Relaxed structures from a DFT study of Ru(CH2CHCHCH2) adsorbed on Ru(0001)

They can include metastable forms and reference structures, such as a clean host or a free molecule. Learned potentials proposed many of the starting structures, and made any amorphous part.

A slab (C4H6Ru65), relaxed in rev-vdW-DF2 with the first 32 atoms held:
75
Lattice="10.8425 0 0 -5.4212 9.3898 0 0 0 25" pbc="T T F"
Ru 0 1.565 6
Ru 2.711 1.565 6
Ru 5.421 1.565 6
Ru 8.132 1.565 6
Ru -1.355 3.912 6
Ru 1.355 3.912 6
Ru 4.066 3.912 6
Ru 6.777 3.912 6
Ru -2.711 6.26 6
Ru 0 6.26 6
Ru 2.711 6.26 6
Ru 5.421 6.26 6
Ru -4.066 8.607 6
Ru -1.355 8.607 6
Ru 1.355 8.607 6
Ru 4.066 8.607 6
Ru 1.355 0.783 8.138
Ru 4.066 0.783 8.138
Ru 6.777 0.783 8.138
Ru 9.487 0.783 8.138
Ru 0 3.13 8.138
Ru 2.711 3.13 8.138
Ru 5.421 3.13 8.138
Ru 8.132 3.13 8.138
Ru -1.355 5.477 8.138
Ru 1.355 5.477 8.138
Ru 4.066 5.477 8.138
Ru 6.777 5.477 8.138
Ru -2.711 7.825 8.138
Ru 0 7.825 8.138
Ru 2.711 7.825 8.138
Ru 5.421 7.825 8.138
Ru 0.005 1.557 10.262
Ru 2.711 1.564 10.264
Ru 5.423 1.561 10.269
Ru 8.135 1.566 10.264
Ru -1.351 3.913 10.264
Ru 1.361 3.908 10.271
Ru 4.06 3.91 10.274
Ru 6.779 3.912 10.27
Ru -2.708 6.255 10.261
Ru 0 6.252 10.261
Ru 2.725 6.258 10.253
Ru 5.435 6.26 10.277
Ru -4.065 8.604 10.277
Ru -1.354 8.603 10.274
Ru 1.355 8.606 10.268
Ru 4.072 8.602 10.261
Ru 1.358 0.773 12.331
Ru 4.062 0.798 12.334
Ru 6.781 0.788 12.327
Ru 9.496 0.793 12.328
Ru 5.405 3.125 12.334
Ru 8.119 3.092 12.327
Ru 4.083 5.48 12.335
Ru 6.757 5.455 12.343
Ru 2.709 7.818 12.326
Ru 5.39 7.838 12.327
Ru 0.042 7.854 12.327
Ru -0.127 3.035 12.366
Ru 2.808 3.067 12.393
Ru 1.391 5.627 12.365
Ru -2.728 7.838 12.355
Ru -1.363 5.495 12.456
Ru 1.219 4.069 14.08
C -2.499 6.259 14.203
H -2.736 7.356 14.36
H 7.509 5.644 14.595
C -1.15 5.944 14.638
H -0.5 6.813 14.812
H -1.414 3.883 15.286
C -0.711 4.722 15.271
C 0.492 4.644 16.023
H 1.001 5.568 16.318
H 0.626 3.794 16.7

A slab (C4H6Ru65), relaxed in rev-vdW-DF2 with the first 32 atoms held:
75
Lattice="10.8425 0 0 -5.4212 9.3898 0 0 0 25" pbc="T T F"
Ru 0 1.565 6
Ru 2.711 1.565 6
Ru 5.421 1.565 6
Ru 8.132 1.565 6
Ru -1.355 3.912 6
Ru 1.355 3.912 6
Ru 4.066 3.912 6
Ru 6.777 3.912 6
Ru -2.711 6.26 6
Ru 0 6.26 6
Ru 2.711 6.26 6
Ru 5.421 6.26 6
Ru -4.066 8.607 6
Ru -1.355 8.607 6
Ru 1.355 8.607 6
Ru 4.066 8.607 6
Ru 1.355 0.783 8.138
Ru 4.066 0.783 8.138
Ru 6.777 0.783 8.138
Ru 9.487 0.783 8.138
Ru 0 3.13 8.138
Ru 2.711 3.13 8.138
Ru 5.421 3.13 8.138
Ru 8.132 3.13 8.138
Ru -1.355 5.477 8.138
Ru 1.355 5.477 8.138
Ru 4.066 5.477 8.138
Ru 6.777 5.477 8.138
Ru -2.711 7.825 8.138
Ru 0 7.825 8.138
Ru 2.711 7.825 8.138
Ru 5.421 7.825 8.138
Ru 6.784 3.895 10.242
Ru 5.421 6.255 10.243
Ru 0.002 1.559 10.259
Ru 2.71 1.565 10.273
Ru 5.423 1.563 10.265
Ru 8.14 1.557 10.276
Ru -1.358 3.919 10.273
Ru 1.361 3.913 10.266
Ru 4.068 3.915 10.275
Ru -2.712 6.26 10.272
Ru 0.003 6.267 10.267
Ru 2.713 6.255 10.267
Ru -4.061 8.606 10.26
Ru -1.35 8.603 10.27
Ru 1.361 8.612 10.283
Ru 4.076 8.604 10.282
Ru 1.371 0.809 12.329
Ru 4.052 0.764 12.332
Ru 6.767 0.802 12.332
Ru 9.482 0.836 12.323
Ru -0.008 3.138 12.332
Ru 2.713 3.131 12.327
Ru 5.426 3.127 12.327
Ru 8.134 3.125 12.339
Ru 1.318 5.47 12.333
Ru 4.062 5.457 12.348
Ru 0.012 7.828 12.337
Ru -1.246 5.425 12.382
Ru 6.676 5.375 12.353
Ru 2.693 7.822 12.355
Ru 5.397 7.848 12.44
Ru -2.702 7.978 12.383
Ru -2.974 6.217 14.101
C 4.203 7.218 14.215
H 3.197 7.68 14.419
H 4.21 6.157 14.547
C 5.316 8.056 14.625
H 5.064 9.104 14.829
C -4.317 7.6 15.316
H -3.674 8.423 15.645
H 5.934 5.573 15.911
C 6.731 6.322 15.904
H -3.404 6.251 16.739

A slab (C4H6Ru65), relaxed in rev-vdW-DF2 with the first 32 atoms held:
75
Lattice="10.8425 0 0 -5.4212 9.3898 0 0 0 25" pbc="T T F"
Ru 0 1.565 6
Ru 2.711 1.565 6
Ru 5.421 1.565 6
Ru 8.132 1.565 6
Ru -1.355 3.912 6
Ru 1.355 3.912 6
Ru 4.066 3.912 6
Ru 6.777 3.912 6
Ru -2.711 6.26 6
Ru 0 6.26 6
Ru 2.711 6.26 6
Ru 5.421 6.26 6
Ru -4.066 8.607 6
Ru -1.355 8.607 6
Ru 1.355 8.607 6
Ru 4.066 8.607 6
Ru 1.355 0.783 8.138
Ru 4.066 0.783 8.138
Ru 6.777 0.783 8.138
Ru 9.487 0.783 8.138
Ru 0 3.13 8.138
Ru 2.711 3.13 8.138
Ru 5.421 3.13 8.138
Ru 8.132 3.13 8.138
Ru -1.355 5.477 8.138
Ru 1.355 5.477 8.138
Ru 4.066 5.477 8.138
Ru 6.777 5.477 8.138
Ru -2.711 7.825 8.138
Ru 0 7.825 8.138
Ru 2.711 7.825 8.138
Ru 5.421 7.825 8.138
Ru 0.017 6.257 10.245
Ru 0.002 1.568 10.277
Ru 2.729 1.558 10.259
Ru 5.426 1.562 10.266
Ru 8.149 1.557 10.254
Ru -1.36 3.913 10.264
Ru 1.351 3.906 10.28
Ru 4.074 3.912 10.28
Ru 6.786 3.906 10.275
Ru -2.702 6.258 10.267
Ru 2.724 6.253 10.274
Ru 5.426 6.257 10.277
Ru -4.058 8.598 10.275
Ru -1.349 8.606 10.263
Ru 1.362 8.604 10.264
Ru 4.079 8.597 10.27
Ru 9.461 0.73 12.325
Ru 1.352 0.785 12.348
Ru 4.102 0.763 12.324
Ru 6.782 0.783 12.329
Ru 2.717 3.148 12.346
Ru 5.432 3.123 12.335
Ru 1.377 5.514 12.326
Ru 4.083 5.476 12.332
Ru -2.698 7.817 12.332
Ru 0.005 7.831 12.33
Ru 2.714 7.822 12.329
Ru 5.43 7.814 12.331
Ru 0.089 3.064 12.402
Ru 8.031 3.054 12.376
Ru 6.788 5.468 12.363
Ru -1.337 5.602 12.369
C 1.217 2.329 14.157
Ru -1.531 4.132 14.162
H 1.409 1.215 14.327
H 2.16 2.861 14.46
C 0.057 2.738 14.983
H -0.62 1.918 15.256
H 0.779 4.684 15.626
C -0.03 3.952 15.725
C -1.269 4.34 16.308
H -1.948 3.578 16.71
H -1.354 5.328 16.762

A slab (C4H6Ru65), relaxed in rev-vdW-DF2 with the first 32 atoms held:
75
Lattice="10.8425 0 0 -5.4212 9.3898 0 0 0 25" pbc="T T F"
Ru 0 1.565 6
Ru 2.711 1.565 6
Ru 5.421 1.565 6
Ru 8.132 1.565 6
Ru -1.355 3.912 6
Ru 1.355 3.912 6
Ru 4.066 3.912 6
Ru 6.777 3.912 6
Ru -2.711 6.26 6
Ru 0 6.26 6
Ru 2.711 6.26 6
Ru 5.421 6.26 6
Ru -4.066 8.607 6
Ru -1.355 8.607 6
Ru 1.355 8.607 6
Ru 4.066 8.607 6
Ru 1.355 0.783 8.138
Ru 4.066 0.783 8.138
Ru 6.777 0.783 8.138
Ru 9.487 0.783 8.138
Ru 0 3.13 8.138
Ru 2.711 3.13 8.138
Ru 5.421 3.13 8.138
Ru 8.132 3.13 8.138
Ru -1.355 5.477 8.138
Ru 1.355 5.477 8.138
Ru 4.066 5.477 8.138
Ru 6.777 5.477 8.138
Ru -2.711 7.825 8.138
Ru 0 7.825 8.138
Ru 2.711 7.825 8.138
Ru 5.421 7.825 8.138
Ru 0.005 1.559 10.267
Ru 2.724 1.563 10.26
Ru 5.432 1.566 10.28
Ru 8.139 1.564 10.281
Ru -1.351 3.908 10.266
Ru 1.36 3.908 10.266
Ru 4.07 3.909 10.264
Ru 6.784 3.907 10.281
Ru -2.711 6.259 10.269
Ru 0.007 6.257 10.266
Ru 2.717 6.258 10.264
Ru 5.43 6.252 10.254
Ru -4.059 8.604 10.282
Ru -1.345 8.612 10.262
Ru 1.36 8.602 10.267
Ru 4.068 8.608 10.254
Ru 4.089 0.793 12.335
Ru 6.779 0.773 12.333
Ru 9.493 0.781 12.343
Ru 0.005 3.126 12.331
Ru 2.705 3.118 12.331
Ru 5.417 3.136 12.335
Ru 8.142 3.136 12.334
Ru -1.358 5.483 12.33
Ru 1.359 5.476 12.327
Ru 4.064 5.477 12.331
Ru 6.779 5.468 12.344
Ru -0.017 7.825 12.333
Ru 2.712 7.821 12.333
Ru 1.363 0.91 12.372
Ru -2.607 7.769 12.37
Ru 5.313 7.761 12.382
Ru -4.251 8.509 14.191
H 0.339 1.585 15.56
H -2.615 6.532 15.616
C 0.972 0.711 15.707
C -3.023 7.535 15.741
H 2.029 0.938 15.873
H -2.272 8.315 15.901
C -4.349 7.668 16.229
C -5.042 8.915 16.213
H 5.894 6.77 16.396
H 4.719 8.884 16.368

A slab (C4H6Ru65), relaxed in rev-vdW-DF2 with the first 32 atoms held:
75
Lattice="10.8425 0 0 -5.4212 9.3898 0 0 0 25" pbc="T T F"
Ru 0 1.565 6
Ru 2.711 1.565 6
Ru 5.421 1.565 6
Ru 8.132 1.565 6
Ru -1.355 3.912 6
Ru 1.355 3.912 6
Ru 4.066 3.912 6
Ru 6.777 3.912 6
Ru -2.711 6.26 6
Ru 0 6.26 6
Ru 2.711 6.26 6
Ru 5.421 6.26 6
Ru -4.066 8.607 6
Ru -1.355 8.607 6
Ru 1.355 8.607 6
Ru 4.066 8.607 6
Ru 1.355 0.783 8.138
Ru 4.066 0.783 8.138
Ru 6.777 0.783 8.138
Ru 9.487 0.783 8.138
Ru 0 3.13 8.138
Ru 2.711 3.13 8.138
Ru 5.421 3.13 8.138
Ru 8.132 3.13 8.138
Ru -1.355 5.477 8.138
Ru 1.355 5.477 8.138
Ru 4.066 5.477 8.138
Ru 6.777 5.477 8.138
Ru -2.711 7.825 8.138
Ru 0 7.825 8.138
Ru 2.711 7.825 8.138
Ru 5.421 7.825 8.138
Ru 0.006 1.56 10.261
Ru 2.712 1.562 10.276
Ru 5.422 1.561 10.274
Ru 8.132 1.564 10.268
Ru -1.353 3.914 10.264
Ru 1.361 3.904 10.262
Ru 4.066 3.912 10.264
Ru 6.778 3.908 10.27
Ru -2.709 6.26 10.27
Ru 0.004 6.261 10.263
Ru 2.717 6.255 10.271
Ru 5.415 6.258 10.274
Ru -4.053 8.607 10.277
Ru -1.352 8.603 10.261
Ru 1.356 8.599 10.261
Ru 4.08 8.605 10.254
Ru 1.324 0.796 12.327
Ru 6.818 0.812 12.327
Ru 9.485 0.776 12.326
Ru 0.008 3.14 12.328
Ru 2.713 3.121 12.331
Ru 5.417 3.146 12.334
Ru 8.136 3.135 12.327
Ru -1.369 5.44 12.327
Ru 6.76 5.473 12.334
Ru -2.731 7.802 12.344
Ru 5.438 7.828 12.336
Ru 4.049 0.797 12.355
Ru 1.227 5.382 12.366
Ru 4.163 5.415 12.394
Ru 2.746 7.975 12.365
Ru -0.007 7.843 12.456
Ru 2.57 6.414 14.079
C -1.152 8.608 14.198
H 4.035 0.315 14.358
H -1.99 7.995 14.588
C 0.195 8.288 14.639
H 0.845 9.155 14.817
H -0.071 6.224 15.275
C 0.631 7.063 15.267
C 1.832 6.98 16.02
H 2.342 7.902 16.322
H 1.963 6.127 16.695
